Relaxed structures from a DFT study of an O vacancy near the interface of amorphous Al2O3 on amorphous InGa3Zn2O8

They can include metastable forms and reference structures, such as a clean host or a free molecule. Learned potentials proposed many of the starting structures, and made any amorphous part.

A reaction's end (Al52Ga30H2In10O157Zn20, charge +2), relaxed in r2SCAN:
271
Lattice="11 0 0 0 11 0 0 0 25.3497" pbc="T T T"
O 7.768 9.363 0.034
H 4.543 9.452 0.169
O 0.246 9.928 0.213
Ga 8.379 3.791 0.262
In 2.515 3.892 0.417
Zn 7.465 0.306 0.613
Zn 3.704 0.751 0.657
H 6.158 6.662 0.759
Ga 9.471 9.065 0.857
Ga 5.601 5.186 1.09
O 8.879 5.386 1.147
O 3.709 5.468 1.135
O 5.815 3.231 1.226
Ga 3.058 7.188 1.199
In 10.866 6.14 1.251
O 1.322 7.764 1.314
O 3.354 10.045 1.558
O 3.038 2.3 1.667
O 9.069 2.769 1.659
Zn 10.993 2.837 1.736
O 0.37 0.932 1.752
Zn 1.422 10.005 1.87
O 8.899 10.529 2.028
O 6.207 0.364 2.133
O 0.815 4.467 2.305
O 9.733 7.769 2.282
Ga 6.014 2.098 2.638
Zn 8.2 6.389 2.74
O 3.908 7.781 2.749
O 5.899 5.487 2.961
O 7.118 7.979 3.002
Ga 10.17 0.35 3.126
Zn 8.723 3.645 3.3
Ga 3.807 9.775 3.349
Ga 2.806 1.989 3.446
In 7.209 9.992 3.406
Ga 5.548 7.257 3.488
O 0.293 9.825 3.534
O 2.728 0.247 3.897
O 4.618 2.481 3.898
O 7.264 2.454 3.929
O 0.891 6.699 3.884
Ga 10.649 8.064 3.881
Zn 4.688 4.513 4.019
Ga 1.219 4.785 4.083
O 9.973 1.839 4.26
O 8.669 5.242 4.279
O 5.348 9.712 4.343
Zn 2.682 7.121 4.525
O 1.734 2.914 4.562
O 3.031 5.205 4.72
O 8.626 10.661 4.826
O 2.902 8.931 5.014
Zn 1.52 10.342 5.061
Ga 8.262 1.495 5.193
O 5.052 7.222 5.259
Ga 5.442 2.395 5.614
O 9.968 7.995 5.564
O 5.86 4.205 5.69
O 0.456 4.655 5.81
Zn 10.668 2.851 5.87
Ga 4.554 8.894 5.995
O 6.617 1.078 6.087
In 7.787 4.96 6.195
O 8.715 2.836 6.485
Zn 4.771 5.817 6.483
Zn 10.701 6.335 6.523
In 2.378 3.851 6.558
In 9.072 9.556 6.638
O 0.5 10.311 6.633
O 3.976 2.406 6.743
O 4.497 10.472 6.998
O 7.04 9.139 7.158
O 1.335 7.079 7.331
O 0.927 2.419 7.432
Ga 6.289 10.789 7.44
O 9.168 5.729 7.459
O 6.3 5.981 7.675
Ga 0.818 8.75 7.699
Zn 1.497 0.545 7.759
O 3.557 5.087 7.765
O 4.171 8.067 7.823
O 8.791 0.222 8.056
O 10.084 8.827 8.416
Ga 4.411 1.929 8.461
In 8.026 2.216 8.473
O 6.108 1.206 8.684
Zn 2.828 6.716 8.663
Ga 3.822 9.804 8.697
In 6.16 7.821 8.765
O 1.965 9.585 8.828
O 3.131 0.745 8.931
Ga 5.485 4.825 9.005
Ga 0.361 2.72 9.205
O 7.146 3.99 9.153
Zn 8.787 5.117 9.23
O 9.644 3.212 9.51
O 5.51 9.751 9.564
O 0.218 0.866 9.705
O 4.501 3.307 9.667
O 1.608 3.949 9.794
Ga 9.568 10.914 9.751
Ga 9.492 7.902 9.881
O 4.874 6.303 9.976
O 7.762 7.349 9.982
Zn 1.861 0.05 10.37
O 10.04 6.224 10.357
O 8.2 0.992 10.545
Zn 6.294 0.26 10.556
O 2.053 6.954 10.551
Ga 3.072 3.361 10.813
O 9.819 9.465 10.953
In 0.742 5.406 11.138
O 2.996 9.803 11.259
O 2.445 1.771 11.522
In 9.124 2.58 11.639
Zn 7.879 6.306 11.717
Ga 4.483 6.349 11.771
Ga 2.199 8.287 11.845
O 5.316 1.029 12.05
O 10.993 3.51 11.973
O 3.527 4.683 12.036
O 8.251 4.462 12.164
O 6.115 6.873 12.435
Zn 3.66 0.181 12.473
O 10.288 1.085 12.815
Ga 1.064 1.576 12.787
Ga 9.874 9.103 12.804
O 3.5 7.468 12.928
O 8.535 7.827 12.958
O 0.656 8.329 12.979
O 0.631 5.632 13.267
Ga 6.19 1.862 13.397
O 1.959 0.069 13.465
Ga 6.778 8.238 13.529
O 8.036 2.111 13.628
O 6.003 3.676 13.659
Al 0.058 4.045 13.686
Zn 4.127 4.116 13.746
Al 7.832 4.088 13.838
O 6.61 10.035 13.769
O 1.283 2.84 14.081
Al 0.727 7.049 14.25
O 9.732 10.021 14.398
Ga 9.455 0.939 14.567
O 9.56 4.028 14.621
O 7.522 5.596 14.821
Al 3.762 7.486 14.753
O 4.234 5.7 14.989
O 5.55 1.365 15.117
O 5.789 7.623 15.081
O 3.367 9.282 15.052
Al 2.01 10.466 15.092
O 2.12 6.777 15.25
O 10.37 7.272 15.322
Al 6.518 10.852 15.299
O 3.331 3.405 15.481
Al 5.896 5.803 15.628
Al 8.813 6.484 15.732
Al 1.483 2.479 15.842
Al 2.59 5.099 15.839
O 8.111 0.363 15.921
O 10.56 1.879 15.91
Al 9.979 8.994 15.882
O 2.34 0.92 16.032
O 0.701 9.658 16.033
O 0.894 4.258 16.13
O 8.311 8.213 16.086
Al 4.84 2.697 16.165
Al 9.88 3.553 16.402
O 5.858 4.138 16.489
O 5.774 9.825 16.498
Al 6.628 8.235 16.719
Al 4.107 9.368 16.665
O 8.163 2.876 17.005
O 9.048 5.182 16.966
O 4.141 7.67 17.027
O 6.723 6.406 17.2
Al 7.366 4.429 17.386
Al 8.093 1.2 17.487
O 2.738 5.279 17.583
O 4.426 1.946 17.675
O 3.013 10.177 17.678
O 1.651 2.499 17.799
Al 1.219 9.623 17.757
Al 2.806 1.007 17.911
Al 2.922 6.957 18.055
O 10.417 3.454 18.222
Al 1.265 4.324 18.177
O 1.505 7.963 18.22
O 10.307 9.12 18.172
O 6.664 0.621 18.362
O 6.947 8.597 18.447
O 9.457 0.784 18.548
O 1.026 0.181 18.61
Al 0.035 1.784 18.57
O 0.252 5.752 18.558
Al 9.595 5.09 18.907
Al 7.356 6.892 18.931
Al 10.86 7.454 18.943
O 7.538 4.87 19.109
O 9.102 6.888 19.069
Al 5.267 1.6 19.239
Al 6.538 10.107 19.395
Al 9.566 10.21 19.411
O 3.544 0.915 19.685
O 3.518 6.742 19.706
O 1.987 4.21 20.011
O 5.007 9.315 19.965
O 6.047 2.976 20.163
O 0.589 1.854 20.276
O 6.135 6.619 20.257
O 8.052 9.936 20.343
Al 1.145 0.115 20.475
Al 4.757 7.692 20.535
Al 6.289 4.764 20.551
O 9.919 4.752 20.627
O 2.293 9.689 20.632
O 5.883 0.515 20.659
O 0.281 7.501 20.681
Al 3.941 10.52 20.735
Al 3.004 5.434 20.769
O 10.571 10.341 20.827
Al 1.443 3.005 21.212
Al 6.768 1.882 21.518
O 4.495 4.749 21.477
Al 0.193 5.789 21.471
Al 1.795 8.131 21.555
O 8.442 2.536 21.867
O 1.917 6.234 21.887
O 7.323 4.968 22.032
O 3.733 8.042 21.973
Al 9.018 4.285 22.09
Al 7.909 9.899 22.099
O 2.852 2.447 22.209
O 1.228 0.375 22.271
O 0.567 3.958 22.372
O 4.075 10.907 22.523
Al 10.825 10.248 22.647
Al 4.255 3.42 22.652
O 7.411 0.486 22.796
O 5.769 2.558 22.829
O 9.993 5.958 22.78
O 9.324 9.134 22.802
O 6.451 9.236 22.822
Al 2.663 0.853 23.067
O 0.949 8.808 23.07
Al 8.734 1.722 23.474
Al 6.79 5.736 23.527
Al 9.503 7.47 23.468
Al 5.611 10.792 23.455
Al 4.114 7.905 23.646
O 10.141 0.633 23.836
O 5.469 6.858 23.788
O 9.38 3.635 23.913
O 7.882 7.048 23.939
Al 0.139 4.003 24.049
O 4.119 3.524 24.41
Al 6.707 8.301 24.385
O 2.215 0.597 24.715
Al 5.839 2.68 24.728
O 6.73 4.461 24.745
O 2.8 7.806 24.75
O 5.019 9.232 24.683
O 5.304 0.891 24.84
O 7.658 2.002 24.909
Al 1.047 8.392 24.854
O 0.971 5.215 25.007
O 10.338 7.683 25
O 0.64 2.651 25.105
Al 0.477 0.8 25.2

A reaction's end (Al52Ga30H2In10O157Zn20, charge +2), relaxed in r2SCAN:
271
Lattice="11 0 0 0 11 0 0 0 25.3497" pbc="T T T"
O 0.215 9.936 0.213
Ga 8.379 3.804 0.285
In 2.454 3.84 0.428
Zn 7.337 0.264 0.543
Zn 3.71 0.573 0.638
H 5.991 7.266 0.608
Ga 9.458 9.093 0.831
Ga 5.42 4.851 1.021
O 3.693 5.496 1.01
Ga 3.076 7.263 1.137
H 6.474 7.622 1.07
O 5.75 3.021 1.196
O 8.912 5.398 1.153
In 10.887 6.162 1.238
O 1.317 7.779 1.305
O 3.022 2.228 1.645
O 9.027 2.769 1.678
Zn 10.948 2.836 1.748
O 3.207 10.053 1.704
O 0.331 0.937 1.769
Zn 1.324 9.926 1.897
O 8.874 10.517 2.046
O 6.152 0.263 2.134
O 0.838 4.45 2.266
O 9.73 7.793 2.272
Ga 5.974 1.979 2.665
O 5.883 5.502 2.719
Zn 8.244 6.359 2.748
O 3.899 7.735 2.728
O 7.127 7.936 2.961
Ga 10.138 0.353 3.138
Zn 8.686 3.601 3.339
Ga 2.786 1.97 3.43
Ga 3.785 9.809 3.42
In 7.225 9.951 3.404
Ga 5.537 7.258 3.457
O 0.271 9.839 3.589
O 0.846 6.685 3.846
O 7.23 2.393 3.926
O 4.601 2.51 3.87
Ga 10.621 8.067 3.89
Zn 4.739 4.549 3.96
O 2.826 0.299 4.104
Ga 1.217 4.77 4.051
O 9.929 1.844 4.277
O 8.61 5.212 4.289
O 5.366 9.604 4.334
Zn 2.668 7.105 4.393
O 1.709 2.912 4.536
O 3.04 5.2 4.624
O 8.608 10.642 4.844
O 2.903 8.879 5.006
Zn 1.534 10.326 5.098
Ga 8.231 1.468 5.22
O 5.104 7.142 5.237
Ga 5.423 2.399 5.584
O 5.851 4.217 5.62
O 9.928 7.972 5.566
O 0.434 4.658 5.775
Zn 10.621 2.871 5.881
Ga 4.561 8.814 5.993
O 6.572 1.057 6.074
In 7.759 4.961 6.22
O 8.668 2.831 6.497
In 2.35 3.825 6.516
Zn 4.731 5.775 6.493
Zn 10.685 6.323 6.523
O 3.977 2.417 6.73
In 9.062 9.542 6.654
O 0.487 10.285 6.656
O 4.479 10.419 6.972
O 7.029 9.12 7.165
O 0.899 2.422 7.422
O 1.282 7.069 7.372
Ga 6.258 10.77 7.431
O 9.158 5.711 7.47
O 3.472 5.079 7.725
O 6.273 5.928 7.685
Ga 0.797 8.743 7.74
Zn 1.466 0.547 7.758
O 4.171 8.02 7.806
O 8.787 0.222 8.047
Ga 4.396 1.928 8.444
In 8.022 2.2 8.501
O 10.062 8.852 8.456
O 6.091 1.197 8.673
Zn 2.79 6.685 8.662
Ga 3.812 9.778 8.671
In 6.152 7.798 8.767
O 3.116 0.735 8.895
O 1.971 9.55 8.857
Ga 5.529 4.806 9.064
Ga 0.367 2.716 9.209
O 7.172 3.976 9.215
Zn 8.814 5.107 9.253
O 9.652 3.202 9.52
O 5.497 9.74 9.544
O 4.491 3.309 9.649
O 0.226 0.851 9.687
Ga 9.571 10.897 9.742
O 1.603 3.95 9.802
Ga 9.48 7.906 9.918
O 4.875 6.287 9.982
O 7.755 7.328 9.982
Zn 1.878 0.048 10.368
O 10.052 6.231 10.365
Zn 6.283 0.252 10.548
O 8.199 0.986 10.535
O 2.069 6.944 10.569
Ga 3.071 3.365 10.811
O 9.804 9.47 10.978
In 0.745 5.406 11.159
O 3.003 9.804 11.272
O 2.441 1.771 11.507
In 9.125 2.576 11.649
Zn 7.865 6.306 11.735
Ga 4.468 6.359 11.778
Ga 2.196 8.293 11.854
O 5.317 1.035 12.041
O 10.991 3.514 11.991
O 3.528 4.681 12.037
O 8.252 4.466 12.165
O 6.104 6.891 12.431
Zn 3.667 0.184 12.48
O 10.289 1.078 12.818
Ga 1.063 1.584 12.782
Ga 9.87 9.114 12.834
O 3.494 7.473 12.94
O 8.531 7.833 12.965
O 0.653 8.336 12.986
O 0.632 5.642 13.282
Ga 6.189 1.869 13.391
O 1.964 0.082 13.461
Ga 6.774 8.249 13.534
O 8.036 2.118 13.622
O 6.002 3.684 13.653
Al 0.066 4.053 13.709
Zn 4.125 4.123 13.752
Al 7.832 4.095 13.84
O 6.609 10.047 13.764
O 1.293 2.842 14.077
Al 0.725 7.063 14.265
O 9.735 10.026 14.431
Ga 9.461 0.942 14.578
O 9.555 4.035 14.624
O 7.521 5.608 14.816
Al 3.763 7.5 14.766
O 4.232 5.71 14.99
O 3.383 9.302 15.049
O 5.543 1.374 15.11
O 5.787 7.631 15.082
Al 2.023 10.482 15.087
O 2.122 6.796 15.259
O 10.372 7.284 15.341
Al 6.518 10.864 15.296
O 3.331 3.419 15.485
Al 5.896 5.809 15.626
Al 8.81 6.499 15.732
Al 1.491 2.496 15.84
Al 2.587 5.115 15.844
O 8.104 0.389 15.917
O 10.564 1.896 15.913
Al 9.989 9.004 15.934
O 2.348 0.937 16.03
O 0.728 9.663 16.023
O 0.893 4.277 16.107
O 8.305 8.221 16.089
Al 4.84 2.707 16.164
Al 9.874 3.569 16.404
O 5.859 4.146 16.482
O 5.782 9.835 16.496
Al 6.626 8.239 16.721
Al 4.116 9.384 16.665
O 8.16 2.899 17.009
O 9.043 5.199 16.968
O 4.133 7.683 17.019
O 6.715 6.408 17.201
Al 7.357 4.45 17.395
Al 8.082 1.224 17.483
O 2.732 5.295 17.588
O 4.428 1.967 17.678
Al 1.245 9.642 17.741
O 3.028 10.199 17.679
O 1.654 2.522 17.788
Al 2.812 1.031 17.906
Al 2.925 6.973 18.064
O 10.294 9.136 18.107
O 10.422 3.478 18.217
Al 1.264 4.341 18.19
O 1.506 7.984 18.221
O 6.655 0.642 18.354
O 6.926 8.597 18.448
O 9.463 0.81 18.519
Al 0.037 1.804 18.549
O 1.024 0.196 18.589
O 0.249 5.773 18.555
Al 9.59 5.115 18.899
Al 7.346 6.901 18.941
Al 10.858 7.474 18.93
O 7.531 4.888 19.121
O 9.098 6.914 19.055
Al 5.266 1.624 19.247
Al 6.526 10.121 19.384
Al 9.575 10.236 19.367
O 3.526 0.946 19.682
O 3.521 6.757 19.715
O 4.988 9.328 19.943
O 1.977 4.227 20.021
O 6.044 2.99 20.187
O 0.591 1.875 20.253
O 6.135 6.629 20.278
O 8.067 9.972 20.282
Al 1.146 0.136 20.454
O 5.87 0.525 20.649
Al 6.282 4.776 20.582
O 9.896 4.792 20.62
Al 4.761 7.712 20.556
O 2.285 9.705 20.618
O 0.277 7.534 20.668
Al 3.93 10.538 20.711
Al 2.995 5.453 20.782
O 10.571 10.358 20.792
Al 1.418 3.023 21.22
Al 6.77 1.872 21.54
O 4.482 4.763 21.494
Al 0.165 5.832 21.458
Al 1.802 8.151 21.555
O 8.444 2.579 21.874
O 1.888 6.244 21.887
O 3.731 8.043 21.988
Al 7.938 9.943 22.037
Al 9.016 4.317 22.098
O 7.298 4.971 22.091
O 1.208 0.414 22.245
O 2.827 2.494 22.249
O 0.497 3.95 22.369
O 4.029 10.932 22.487
Al 10.819 10.273 22.621
Al 4.25 3.448 22.679
O 6.489 9.218 22.658
O 7.47 0.51 22.753
O 5.77 2.588 22.845
O 9.963 5.991 22.768
O 9.331 9.156 22.769
Al 2.635 0.873 23.059
O 0.946 8.849 23.053
Al 8.727 1.722 23.46
Al 9.468 7.502 23.457
Al 5.48 10.611 23.473
Al 6.768 5.761 23.571
Al 4.128 7.953 23.68
O 10.146 0.653 23.836
O 9.344 3.683 23.948
O 5.406 6.789 23.865
O 7.844 7.093 23.94
Al 0.11 4.01 24.053
Al 6.67 8.386 24.296
O 4.14 3.512 24.456
O 5.056 9.214 24.556
O 2.197 0.596 24.708
Al 5.808 2.542 24.703
O 2.755 7.812 24.714
O 5.305 0.807 24.814
Al 1.028 8.413 24.824
O 7.63 2.03 24.891
O 6.685 4.601 24.934
O 0.966 5.212 24.994
O 10.327 7.696 24.981
O 0.609 2.653 25.113
Al 0.464 0.799 25.211
O 7.79 9.411 25.312

A reaction's end (Al52Ga30H2In10O157Zn20, charge +2), relaxed in r2SCAN:
271
Lattice="11 0 0 0 11 0 0 0 25.3497" pbc="T T T"
Ga 8.429 3.868 0.231
O 7.951 9.458 0.153
O 0.26 9.951 0.253
In 2.469 3.837 0.416
Zn 7.624 0.365 0.747
Zn 3.606 0.59 0.657
O 3.882 5.723 0.655
H 6.061 7.367 0.849
Ga 9.613 9.1 0.918
Ga 5.604 4.978 1.038
Ga 3.254 7.835 1.091
O 5.76 3.094 1.223
O 9.021 5.406 1.189
In 0.014 6.188 1.224
O 1.417 7.79 1.174
O 3.038 2.245 1.649
O 8.993 2.761 1.615
O 3.285 9.879 1.635
Zn 10.927 2.848 1.723
O 0.358 0.95 1.799
Zn 1.363 10.09 1.93
O 8.97 10.556 2.148
O 6.245 0.278 2.162
O 0.933 4.418 2.238
O 9.853 7.796 2.304
Ga 6.005 2 2.664
O 5.878 5.496 2.777
Zn 8.376 6.389 2.78
O 3.981 7.721 2.776
O 7.27 7.93 3.143
Ga 10.208 0.38 3.252
Zn 8.708 3.586 3.315
Ga 2.82 1.992 3.442
Ga 3.844 9.755 3.436
Ga 5.643 7.261 3.472
In 7.297 9.967 3.472
O 0.342 9.848 3.621
O 0.937 6.684 3.791
O 2.789 0.245 3.913
O 7.26 2.394 3.936
O 4.63 2.475 3.892
Ga 10.719 8.067 3.93
Zn 4.785 4.52 4.019
Ga 1.263 4.763 4.043
O 9.953 1.916 4.294
O 8.644 5.183 4.296
Zn 2.747 7.088 4.424
O 5.421 9.632 4.351
O 1.74 2.897 4.554
O 3.076 5.175 4.625
O 8.703 10.679 4.891
O 2.966 8.887 5.015
Zn 1.616 10.33 5.128
O 5.114 7.139 5.236
Ga 8.252 1.49 5.257
Ga 5.449 2.368 5.62
O 9.997 7.973 5.585
O 5.881 4.189 5.659
O 0.471 4.678 5.759
Zn 10.621 2.92 5.929
Ga 4.64 8.819 6.022
O 6.602 1.031 6.09
In 7.789 4.956 6.237
O 8.686 2.831 6.538
In 2.371 3.834 6.534
Zn 4.763 5.79 6.519
Zn 10.729 6.324 6.571
O 3.98 2.404 6.733
In 9.08 9.525 6.684
O 0.543 10.302 6.659
O 4.51 10.432 6.974
O 7.03 9.104 7.126
O 1.358 7.078 7.336
O 0.912 2.449 7.44
O 9.204 5.68 7.481
Ga 6.289 10.76 7.501
O 3.497 5.085 7.732
O 6.307 5.931 7.692
Ga 0.842 8.74 7.732
Zn 1.468 0.567 7.788
O 4.213 8.026 7.819
O 8.772 0.19 8.097
O 10.105 8.791 8.422
Ga 4.406 1.942 8.459
In 8.045 2.21 8.548
O 6.109 1.237 8.683
Zn 2.817 6.684 8.695
Ga 3.833 9.789 8.673
In 6.181 7.796 8.782
O 3.137 0.732 8.892
O 1.998 9.539 8.87
Ga 5.556 4.812 9.087
Ga 0.393 2.731 9.238
O 7.199 3.995 9.226
Zn 8.84 5.124 9.285
O 9.681 3.214 9.548
O 5.567 9.789 9.487
O 0.25 0.854 9.679
O 4.502 3.322 9.659
O 1.625 3.963 9.821
Ga 9.576 10.94 9.798
Ga 9.521 7.912 9.922
O 4.893 6.298 9.988
O 7.795 7.327 9.97
Zn 1.911 0.044 10.378
O 10.096 6.241 10.366
Zn 6.299 0.29 10.569
O 8.211 1.032 10.561
O 2.097 6.939 10.583
Ga 3.085 3.363 10.835
O 9.822 9.482 10.968
In 0.763 5.401 11.21
O 3.061 9.794 11.253
O 2.447 1.752 11.483
In 9.17 2.622 11.694
Zn 7.872 6.33 11.746
Ga 4.468 6.371 11.792
Ga 2.218 8.303 11.86
O 5.315 1.05 12.045
O 3.544 4.687 12.044
O 0.021 3.541 12.069
O 8.226 4.484 12.142
O 6.108 6.926 12.413
Zn 3.686 0.164 12.506
O 10.293 1.052 12.791
Ga 1.067 1.558 12.764
Ga 9.883 9.135 12.838
O 8.531 7.865 12.949
O 3.504 7.489 12.957
O 0.659 8.353 12.968
O 0.688 5.665 13.3
O 1.972 0.045 13.447
Ga 6.195 1.884 13.396
Ga 6.774 8.265 13.538
O 8.042 2.125 13.612
O 6 3.696 13.654
Zn 4.115 4.131 13.771
Al 7.841 4.112 13.828
O 6.587 10.06 13.76
Al 0.177 4.081 13.854
O 1.389 2.788 14.031
Al 0.74 7.097 14.266
O 9.733 10.039 14.433
Ga 9.461 0.953 14.571
O 9.55 4.042 14.589
O 7.518 5.624 14.792
Al 3.771 7.525 14.798
O 4.223 5.725 14.995
O 5.534 1.381 15.105
O 5.791 7.636 15.081
O 3.412 9.329 15.066
Al 2.035 10.487 15.097
O 2.125 6.849 15.272
O 10.369 7.303 15.321
Al 6.501 10.866 15.298
O 3.325 3.45 15.51
Al 5.895 5.808 15.612
Al 8.813 6.508 15.711
Al 1.526 2.522 15.804
O 0.856 4.315 15.85
Al 2.56 5.161 15.843
O 8.092 0.393 15.903
O 10.576 1.92 15.876
Al 9.987 9.013 15.941
O 2.341 0.955 16.022
O 0.728 9.666 16.017
O 8.301 8.228 16.072
Al 4.833 2.718 16.156
Al 9.871 3.589 16.371
O 5.863 4.145 16.471
O 5.784 9.835 16.513
Al 6.628 8.233 16.715
Al 4.115 9.387 16.706
O 9.061 5.213 16.937
O 8.17 2.905 16.951
O 4.124 7.676 17.008
O 6.736 6.391 17.177
Al 7.38 4.452 17.356
Al 8.062 1.243 17.458
O 2.66 5.324 17.593
O 4.393 1.97 17.653
Al 1.226 9.642 17.745
O 2.986 10.213 17.66
O 1.643 2.585 17.75
Al 2.773 1.043 17.891
Al 2.955 6.996 18.133
O 10.274 9.139 18.084
O 10.426 3.496 18.189
O 1.492 7.98 18.233
O 6.629 0.672 18.328
Al 1.303 4.35 18.342
O 6.939 8.572 18.442
O 9.449 0.835 18.482
Al 0.02 1.821 18.513
O 0.999 0.229 18.563
O 0.238 5.745 18.641
Al 9.562 5.079 18.938
Al 7.347 6.869 18.908
Al 10.847 7.465 18.942
O 7.592 4.805 19.089
O 9.092 6.89 19.071
Al 5.214 1.611 19.203
Al 6.475 10.112 19.319
Al 9.533 10.256 19.326
O 3.481 0.977 19.668
O 4.856 9.382 19.694
O 3.57 6.814 19.764
O 2.03 4.238 20.064
O 6.085 6.498 20.115
O 0.579 1.914 20.231
O 6.004 2.977 20.153
O 8.027 10.061 20.223
Al 1.091 0.166 20.45
Al 6.255 4.756 20.53
O 5.799 0.514 20.621
Al 4.997 7.855 20.644
O 2.224 9.76 20.608
O 9.847 4.722 20.676
O 0.256 7.542 20.675
O 10.532 10.351 20.746
Al 3.891 10.525 20.66
Al 3.034 5.523 20.819
Al 1.42 3.033 21.231
Al 6.639 1.869 21.466
O 4.472 4.703 21.492
Al 0.117 5.851 21.493
Al 1.809 8.161 21.52
O 6.283 8.569 21.771
O 1.863 6.26 21.905
O 3.678 8.127 21.909
Al 7.676 9.564 21.885
O 8.31 2.379 21.974
Al 8.946 4.242 22.148
O 7.245 4.918 22.087
O 1.099 0.42 22.265
O 2.793 2.45 22.27
O 0.512 3.972 22.377
Al 10.705 10.198 22.549
O 4.012 10.906 22.494
Al 4.215 3.412 22.677
O 9.185 9.072 22.692
O 9.889 6.029 22.775
O 7.195 0.098 22.859
O 5.701 2.466 22.865
Al 2.576 0.814 23.035
O 0.885 8.851 23.019
Al 8.506 1.363 23.439
Al 6.645 5.796 23.512
Al 9.355 7.492 23.511
Al 4.305 7.995 23.506
Al 5.483 10.797 23.514
O 5.068 6.453 23.789
O 10.025 0.517 23.85
O 9.335 3.78 23.941
Al 0.099 4.003 24.042
O 7.686 7.133 24.028
O 5.455 9.175 24.255
O 4.124 3.509 24.458
O 2.943 8.168 24.636
O 2.145 0.583 24.704
Al 5.756 2.533 24.756
Al 1.076 8.456 24.763
O 5.158 0.842 24.897
O 7.579 1.932 24.866
O 6.74 4.611 24.91
O 1.026 5.18 24.972
H 4.082 5.888 25.026
O 10.337 7.72 24.975
Al 6.762 8.273 25.037
O 0.548 2.628 25.102
Al 0.408 0.787 25.17
